Relaxed structures from a DFT study of the reaction O-H* + O-SiH3* → (O)2SiH2* + H2 (later ligand exchange; following O-H* + SiH3(NiPr2) → O-SiH3* + HNiPr2; the grafted Si is bonded to one O of the surface) on hydroxylated α-Al2O3(0001), with 15.3 bridging OH per nm²

They can include metastable forms and reference structures, such as a clean host or a free molecule. Learned potentials proposed many of the starting structures, and made any amorphous part.

A slab (Al49H23O84Si), relaxed in r2SCAN+rVV10 with the first 35 atoms held:
157
Lattice="12.5758 0 0 -6.2879 10.891 0 0 0 22.5" pbc="T T F"
Al 0.001 0 6
Al 8.085 1.556 6
Al 3.594 3.112 6
Al -0.897 4.668 6
Al 7.187 6.224 6
Al 2.696 7.78 6
Al -1.796 9.335 6
O 11.002 0.59 6.137
O 1.299 1.069 6.137
O 3.871 1.453 6.137
O 6.511 2.146 6.137
O 9.383 2.625 6.137
O -0.621 3.009 6.137
O 2.019 3.702 6.137
O 4.892 4.181 6.137
O 7.464 4.565 6.137
O -2.472 5.258 6.137
O 0.401 5.737 6.137
O 2.972 6.121 6.137
O 5.612 6.814 6.137
O -4.091 7.293 6.137
O -1.519 7.677 6.137
O 1.121 8.369 6.137
O 3.994 8.848 6.137
O 6.565 9.233 6.137
O -3.37 9.925 6.137
O -0.498 10.404 6.137
O 2.074 10.789 6.137
Al 5.391 1.038 7.002
Al 0.899 2.594 7.002
Al 8.984 4.149 7.002
Al 4.492 5.705 7.002
Al 0.001 7.261 7.002
Al -4.491 8.817 7.002
Al 3.594 10.373 7.002
Al 2.696 0.519 7.28
Al 10.78 2.075 7.281
Al 6.289 3.631 7.281
Al 1.797 5.187 7.281
Al -2.694 6.742 7.281
Al 5.391 8.299 7.281
Al 0.899 9.855 7.28
O 4.276 0.065 8.279
O 6.79 0.559 8.278
O 9.598 0.933 8.279
O -0.216 1.622 8.279
O 2.298 2.115 8.277
O 5.107 2.488 8.278
O 7.868 3.177 8.281
O 10.381 3.671 8.277
O 0.616 4.047 8.28
O 3.377 4.735 8.283
O 5.89 5.226 8.276
O 8.699 5.6 8.278
O -1.112 6.288 8.282
O 1.4 6.783 8.279
O 4.205 7.154 8.282
O 6.97 7.845 8.278
O -3.092 8.338 8.277
O -0.282 8.711 8.279
O 2.478 9.402 8.279
O 4.992 9.895 8.277
O -4.774 10.268 8.278
Al 7.186 6.221 9.149
Al 2.693 7.782 9.147
Al -1.794 9.333 9.148
Al 0.002 0.001 9.151
Al 8.086 1.555 9.152
Al 3.595 3.11 9.15
Al -0.898 4.664 9.151
Al 5.389 1.037 9.611
Al 0.897 2.596 9.612
Al 8.98 4.149 9.611
Al 4.486 5.705 9.615
Al -0.001 7.26 9.613
Al -4.494 8.818 9.609
Al 3.593 10.376 9.611
O 8.362 0.119 10.465
O 11.187 0.48 10.466
O 1.113 0.966 10.465
O 3.87 1.674 10.463
O 6.696 2.031 10.469
O 9.197 2.52 10.466
O -0.624 3.236 10.458
O 2.207 3.588 10.465
O 4.708 4.075 10.465
O 7.462 4.788 10.464
O -2.287 5.147 10.465
O 0.222 5.639 10.48
O 2.958 6.341 10.48
O 5.799 6.701 10.46
O 8.297 7.187 10.462
O -1.522 7.898 10.462
O 1.307 8.257 10.47
O 3.808 8.742 10.459
O 6.565 9.458 10.46
O -3.186 9.814 10.464
O -0.683 10.298 10.465
Al 2.696 0.517 11.387
Al 10.782 2.077 11.387
Al 6.292 3.628 11.389
Al 1.804 5.173 11.406
Al -2.703 6.74 11.382
Al 5.399 8.301 11.383
Al 0.902 9.851 11.386
Al 12.554 0.023 11.723
Al 8.065 1.574 11.725
Al 3.577 3.126 11.719
Al -0.917 4.694 11.721
Al 7.161 6.243 11.721
Al 2.689 7.795 11.711
Al -1.821 9.356 11.716
O 0.626 4.215 12.549
O 4.238 7.324 12.533
O 6.943 0.435 12.61
H 4.82 0.601 12.649
O 9.607 1.103 12.569
O -0.421 1.546 12.624
O 2.446 1.999 12.607
H 0.335 2.157 12.639
O 5.117 2.65 12.567
O 7.661 3.096 12.628
O -2.041 3.564 12.61
O 3.174 4.643 12.625
O 6.035 5.112 12.607
O 8.703 5.766 12.565
O -1.324 6.22 12.623
H -0.618 6.886 12.595
O 6.769 7.768 12.623
O -2.948 8.225 12.602
H 7.525 8.379 12.646
O -0.28 8.872 12.562
O 2.275 9.305 12.632
O 5.138 9.783 12.602
O -4.768 10.436 12.565
O -2.219 10.874 12.626
H 8.413 3.712 12.651
H 3.921 5.265 12.653
O 1.594 6.687 12.693
H 3.032 9.916 12.668
H 7.326 0.156 13.444
H 2.83 1.722 13.441
H -1.653 3.283 13.442
H 6.414 4.841 13.446
H -2.57 7.948 13.44
H 5.509 9.49 13.438
H 9.776 1.355 13.476
H 5.281 2.907 13.474
H 0.815 4.385 13.474
H 8.872 6.02 13.471
H 4.401 7.489 13.461
H -0.132 9.128 13.473
H -4.599 10.682 13.474
Si 1.609 6.703 14.318
H 1.122 5.412 14.884
H 2.958 6.933 14.899
H 0.708 7.748 14.873

A slab (Al49H23O84Si), relaxed in r2SCAN+rVV10 with the first 35 atoms held:
157
Lattice="12.5758 0 0 -6.2879 10.891 0 0 0 22.5" pbc="T T F"
Al 0.001 0 6
Al 8.085 1.556 6
Al 3.594 3.112 6
Al -0.897 4.668 6
Al 7.187 6.224 6
Al 2.696 7.78 6
Al -1.796 9.335 6
O 11.002 0.59 6.137
O 1.299 1.069 6.137
O 3.871 1.453 6.137
O 6.511 2.146 6.137
O 9.383 2.625 6.137
O -0.621 3.009 6.137
O 2.019 3.702 6.137
O 4.892 4.181 6.137
O 7.464 4.565 6.137
O -2.472 5.258 6.137
O 0.401 5.737 6.137
O 2.972 6.121 6.137
O 5.612 6.814 6.137
O -4.091 7.293 6.137
O -1.519 7.677 6.137
O 1.121 8.369 6.137
O 3.994 8.848 6.137
O 6.565 9.233 6.137
O -3.37 9.925 6.137
O -0.498 10.404 6.137
O 2.074 10.789 6.137
Al 5.391 1.038 7.002
Al 0.899 2.594 7.002
Al 8.984 4.149 7.002
Al 4.492 5.705 7.002
Al 0.001 7.261 7.002
Al -4.491 8.817 7.002
Al 3.594 10.373 7.002
Al 2.695 0.519 7.28
Al 10.78 2.075 7.281
Al 6.289 3.63 7.28
Al 1.797 5.187 7.281
Al -2.693 6.742 7.281
Al 5.389 8.3 7.281
Al 0.9 9.855 7.28
O 4.278 0.063 8.279
O 6.789 0.56 8.278
O 9.597 0.936 8.278
O -0.214 1.622 8.279
O 2.298 2.114 8.275
O 5.106 2.489 8.279
O 7.866 3.179 8.283
O 10.38 3.672 8.277
O 0.616 4.046 8.279
O 3.377 4.734 8.283
O 5.889 5.226 8.279
O 8.697 5.6 8.279
O -1.111 6.287 8.282
O 1.403 6.781 8.281
O 4.204 7.153 8.285
O 6.969 7.846 8.278
O -3.091 8.337 8.275
O -0.28 8.71 8.278
O 2.477 9.403 8.278
O 4.992 9.896 8.276
O -4.773 10.269 8.276
Al 3.593 3.11 9.146
Al 7.183 6.225 9.146
Al -1.791 9.329 9.148
Al 0.002 0 9.153
Al 8.087 1.555 9.153
Al -0.897 4.664 9.15
Al 2.694 7.786 9.155
Al 5.391 1.031 9.609
Al 0.894 2.592 9.611
Al 8.978 4.152 9.611
Al 4.486 5.708 9.613
Al 0.007 7.258 9.614
Al -4.492 8.821 9.606
Al 3.593 10.379 9.614
O 8.362 0.125 10.464
O 11.188 0.488 10.463
O 1.116 0.965 10.466
O 3.869 1.665 10.46
O 6.692 2.034 10.467
O 9.191 2.526 10.469
O -0.626 3.236 10.457
O 2.205 3.581 10.465
O 4.701 4.075 10.469
O 7.454 4.793 10.471
O -2.288 5.147 10.465
O 0.225 5.635 10.48
O 2.967 6.328 10.492
O 5.795 6.707 10.467
O 8.304 7.187 10.453
O -1.517 7.895 10.459
O 1.315 8.247 10.471
O 3.806 8.743 10.456
O 6.569 9.466 10.453
O -3.18 9.807 10.462
O -0.676 10.293 10.464
Al 2.697 0.499 11.387
Al 10.778 2.08 11.389
Al 6.281 3.631 11.375
Al 1.806 5.169 11.41
Al -2.696 6.739 11.38
Al 5.401 8.332 11.388
Al 0.916 9.845 11.385
Al -0.016 0.035 11.732
Al 8.056 1.584 11.729
Al 3.562 3.088 11.711
Al -0.915 4.692 11.72
Al 7.173 6.264 11.707
Al 2.714 7.779 11.729
Al -1.809 9.349 11.716
O 6.941 0.437 12.612
H 4.835 0.582 12.644
O 9.598 1.121 12.571
O -0.421 1.559 12.625
O 2.441 1.972 12.605
H 0.328 2.178 12.642
O 5.117 2.661 12.555
O 7.639 3.121 12.623
O -2.045 3.57 12.607
H 8.396 3.732 12.649
O 0.626 4.21 12.551
O 3.16 4.589 12.644
O 5.988 5.169 12.62
O 8.695 5.765 12.567
O -1.321 6.217 12.621
H -0.615 6.884 12.599
O 4.26 7.458 12.606
O 6.786 7.784 12.601
O -2.939 8.22 12.6
H 7.534 8.403 12.637
O -0.268 8.862 12.558
O 2.278 9.305 12.617
O 5.125 9.817 12.573
O -4.763 10.424 12.559
O -2.21 10.865 12.625
H 3.984 5.09 12.666
O 1.624 6.667 12.702
H 3.047 9.901 12.663
H 4.672 6.657 12.937
H 7.332 0.15 13.441
H 2.815 1.7 13.446
H -1.666 3.289 13.443
H -2.563 7.945 13.439
H 5.353 9.453 13.431
H 9.778 1.349 13.482
H 5.299 2.846 13.475
H 0.795 4.405 13.477
H 6.374 4.875 13.45
H 8.858 6.038 13.469
H -0.106 9.097 13.472
H -4.598 10.647 13.474
Si 1.642 6.681 14.332
H 1.054 5.419 14.872
H 2.991 6.819 14.925
H 0.787 7.773 14.873

A slab (Al49H23O84Si), relaxed in r2SCAN+rVV10 with the first 35 atoms held:
157
Lattice="12.5758 0 0 -6.2879 10.891 0 0 0 22.5" pbc="T T F"
Al 0.001 0 6
Al 8.085 1.556 6
Al 3.594 3.112 6
Al -0.897 4.668 6
Al 7.187 6.224 6
Al 2.696 7.78 6
Al -1.796 9.335 6
O 11.002 0.59 6.137
O 1.299 1.069 6.137
O 3.871 1.453 6.137
O 6.511 2.146 6.137
O 9.383 2.625 6.137
O -0.621 3.009 6.137
O 2.019 3.702 6.137
O 4.892 4.181 6.137
O 7.464 4.565 6.137
O -2.472 5.258 6.137
O 0.401 5.737 6.137
O 2.972 6.121 6.137
O 5.612 6.814 6.137
O -4.091 7.293 6.137
O -1.519 7.677 6.137
O 1.121 8.369 6.137
O 3.994 8.848 6.137
O 6.565 9.233 6.137
O -3.37 9.925 6.137
O -0.498 10.404 6.137
O 2.074 10.789 6.137
Al 5.391 1.038 7.002
Al 0.899 2.594 7.002
Al 8.984 4.149 7.002
Al 4.492 5.705 7.002
Al 0.001 7.261 7.002
Al -4.491 8.817 7.002
Al 3.594 10.373 7.002
Al 2.695 0.518 7.28
Al 10.78 2.074 7.281
Al 6.289 3.631 7.28
Al 1.798 5.187 7.281
Al -2.695 6.743 7.28
Al 5.39 8.299 7.283
Al 0.9 9.855 7.28
O 4.277 0.067 8.279
O 6.79 0.561 8.278
O 9.599 0.933 8.278
O -0.215 1.622 8.282
O 2.298 2.116 8.279
O 5.107 2.49 8.28
O 7.869 3.176 8.28
O 10.382 3.67 8.276
O 0.616 4.046 8.281
O 3.375 4.733 8.283
O 5.888 5.224 8.277
O 8.699 5.6 8.275
O -1.111 6.288 8.281
O 1.4 6.782 8.28
O 4.203 7.152 8.284
O 6.97 7.845 8.277
O -3.09 8.34 8.274
O -0.281 8.712 8.277
O 2.477 9.402 8.277
O 4.992 9.895 8.277
O -4.774 10.27 8.279
Al 3.594 3.111 9.146
Al -0.897 4.665 9.146
Al 7.185 6.222 9.146
Al -1.793 9.334 9.145
Al 8.089 1.554 9.153
Al 2.693 7.784 9.153
Al -6.287 10.889 9.158
Al 5.394 1.038 9.611
Al 0.895 2.592 9.613
Al 8.979 4.148 9.608
Al 4.486 5.707 9.617
Al 0.004 7.263 9.61
Al -4.496 8.821 9.608
Al 3.594 10.372 9.614
O 8.362 0.121 10.463
O 11.188 0.48 10.468
O 1.113 0.968 10.471
O 3.871 1.674 10.463
O 6.695 2.037 10.47
O 9.197 2.521 10.466
O -0.623 3.235 10.464
O 2.2 3.587 10.478
O 4.698 4.077 10.473
O 7.465 4.79 10.46
O -2.287 5.147 10.459
O 0.219 5.637 10.479
O 2.953 6.323 10.483
O 5.803 6.7 10.459
O 8.308 7.188 10.45
O -1.517 7.9 10.458
O 1.311 8.249 10.471
O 3.806 8.739 10.453
O 6.565 9.46 10.461
O -3.184 9.815 10.463
O -0.678 10.299 10.462
Al 2.692 0.515 11.384
Al 10.78 2.071 11.389
Al 6.294 3.643 11.393
Al 1.789 5.177 11.401
Al -2.696 6.745 11.376
Al 5.398 8.297 11.405
Al 0.913 9.845 11.384
Al 12.549 0.011 11.738
Al 8.061 1.579 11.725
Al 3.591 3.116 11.708
Al -0.933 4.69 11.71
Al 7.184 6.256 11.711
Al 2.72 7.781 11.721
Al -1.816 9.359 11.71
O 6.945 0.433 12.612
H 4.837 0.594 12.64
O 9.602 1.106 12.568
O -0.426 1.542 12.631
O 2.471 1.998 12.633
O 5.126 2.657 12.569
O 7.658 3.104 12.628
O -2.049 3.561 12.607
O 0.598 4.235 12.591
O 3.187 4.642 12.616
O 6.041 5.143 12.594
O 8.717 5.767 12.558
O -1.321 6.219 12.617
H -0.615 6.885 12.592
O 4.252 7.377 12.584
O 6.8 7.777 12.603
O -2.939 8.228 12.597
H 7.549 8.394 12.625
O -0.278 8.875 12.561
O 2.276 9.297 12.624
O 5.119 9.778 12.587
O -4.762 10.441 12.564
O -2.21 10.877 12.624
H 0.33 2.151 12.663
H 8.412 3.717 12.657
H 4.459 6.436 12.691
O 1.605 6.687 12.702
H 3.043 9.895 12.678
H 7.344 0.152 13.439
H 2.904 1.646 13.416
H -1.661 3.277 13.437
H -2.564 7.952 13.436
H 5.364 9.411 13.44
H 9.776 1.347 13.477
H 5.319 2.905 13.472
H 0.647 4.544 13.499
H 2.814 4.455 13.479
H 6.384 4.899 13.456
H 8.876 6.032 13.463
H -0.154 9.165 13.465
H -4.607 10.66 13.482
Si 1.585 6.824 14.323
H 0.446 7.633 14.829
H 1.369 5.452 14.901
H 2.837 7.333 14.92

A slab (Al49H23O84Si), relaxed in r2SCAN+rVV10 with the first 35 atoms held:
157
Lattice="12.5758 0 0 -6.2879 10.891 0 0 0 22.5" pbc="T T F"
Al 0.001 0 6
Al 8.085 1.556 6
Al 3.594 3.112 6
Al -0.897 4.668 6
Al 7.187 6.224 6
Al 2.696 7.78 6
Al -1.796 9.335 6
O 11.002 0.59 6.137
O 1.299 1.069 6.137
O 3.871 1.453 6.137
O 6.511 2.146 6.137
O 9.383 2.625 6.137
O -0.621 3.009 6.137
O 2.019 3.702 6.137
O 4.892 4.181 6.137
O 7.464 4.565 6.137
O -2.472 5.258 6.137
O 0.401 5.737 6.137
O 2.972 6.121 6.137
O 5.612 6.814 6.137
O -4.091 7.293 6.137
O -1.519 7.677 6.137
O 1.121 8.369 6.137
O 3.994 8.848 6.137
O 6.565 9.233 6.137
O -3.37 9.925 6.137
O -0.498 10.404 6.137
O 2.074 10.788 6.137
Al 5.39 1.038 7.002
Al 0.899 2.594 7.002
Al 8.984 4.149 7.002
Al 4.492 5.705 7.002
Al 0.001 7.261 7.002
Al -4.49 8.817 7.002
Al 3.594 10.373 7.002
Al 2.695 0.519 7.28
Al 10.78 2.075 7.281
Al 6.289 3.631 7.281
Al 1.797 5.187 7.282
Al -2.694 6.742 7.281
Al 5.391 8.299 7.281
Al 0.898 9.855 7.28
O 4.276 0.065 8.279
O 6.789 0.559 8.278
O 9.598 0.933 8.279
O -0.215 1.622 8.28
O 2.298 2.116 8.277
O 5.107 2.489 8.278
O 7.869 3.177 8.281
O 10.382 3.671 8.277
O 0.616 4.047 8.28
O 3.376 4.735 8.283
O 5.89 5.226 8.276
O 8.699 5.6 8.278
O -1.112 6.288 8.283
O 1.4 6.783 8.28
O 4.205 7.154 8.283
O 6.97 7.845 8.279
O -3.092 8.338 8.277
O -0.282 8.711 8.279
O 2.478 9.402 8.279
O 4.992 9.895 8.278
O -4.775 10.268 8.278
Al 7.186 6.222 9.15
Al 2.693 7.782 9.148
Al -1.794 9.333 9.148
Al 0.002 0.001 9.151
Al 8.086 1.555 9.152
Al 3.595 3.11 9.151
Al -0.897 4.664 9.152
Al 5.389 1.037 9.611
Al 0.897 2.596 9.612
Al 8.981 4.15 9.611
Al 4.486 5.705 9.615
Al 0 7.261 9.613
Al -4.494 8.819 9.609
Al 3.593 10.375 9.611
O 8.363 0.119 10.466
O 11.187 0.48 10.467
O 1.113 0.966 10.465
O 3.87 1.674 10.463
O 6.696 2.031 10.468
O 9.198 2.52 10.466
O -0.624 3.235 10.458
O 2.207 3.588 10.465
O 4.708 4.075 10.464
O 7.462 4.787 10.463
O -2.287 5.146 10.466
O 0.222 5.639 10.48
O 2.958 6.341 10.481
O 5.799 6.701 10.461
O 8.297 7.188 10.462
O -1.522 7.899 10.462
O 1.307 8.258 10.47
O 3.808 8.742 10.46
O 6.565 9.458 10.461
O -3.187 9.814 10.464
O -0.683 10.298 10.464
Al 2.695 0.518 11.387
Al 10.782 2.077 11.387
Al 6.292 3.628 11.388
Al 1.804 5.174 11.406
Al -2.703 6.74 11.381
Al 5.399 8.3 11.384
Al 0.902 9.851 11.386
Al 12.553 0.022 11.724
Al 8.065 1.574 11.724
Al 3.578 3.126 11.719
Al -0.917 4.694 11.722
Al 7.161 6.243 11.721
Al 2.689 7.795 11.712
Al -1.822 9.357 11.716
O 0.626 4.216 12.55
O 4.237 7.323 12.535
O 6.942 0.435 12.609
H 4.82 0.601 12.649
O 9.607 1.103 12.57
O -0.421 1.546 12.625
O 2.446 2 12.607
H 0.336 2.156 12.64
O 5.117 2.65 12.567
O 7.663 3.095 12.628
O -2.04 3.563 12.611
O 3.175 4.644 12.623
O 6.038 5.11 12.609
O 8.703 5.766 12.565
O -1.324 6.221 12.622
H -0.618 6.887 12.594
O 6.769 7.767 12.623
O -2.947 8.225 12.603
H 7.525 8.378 12.647
O -0.281 8.873 12.561
O 2.274 9.305 12.633
O 5.137 9.782 12.602
O -4.768 10.436 12.565
O -2.219 10.875 12.626
H 8.415 3.711 12.651
H 3.92 5.267 12.653
O 1.593 6.687 12.693
H 3.03 9.917 12.67
H 7.326 0.156 13.444
H 2.832 1.72 13.44
H -1.648 3.279 13.44
H 6.428 4.83 13.44
H -2.568 7.948 13.44
H 5.505 9.492 13.44
H 9.771 1.363 13.475
H 5.278 2.912 13.473
H 0.82 4.383 13.475
H 8.872 6.022 13.471
H 4.4 7.489 13.462
H -0.136 9.131 13.472
H -4.601 10.685 13.474
Si 1.592 6.712 14.318
H 1.163 5.402 14.886
H 2.922 7.012 14.91
H 0.639 7.716 14.861
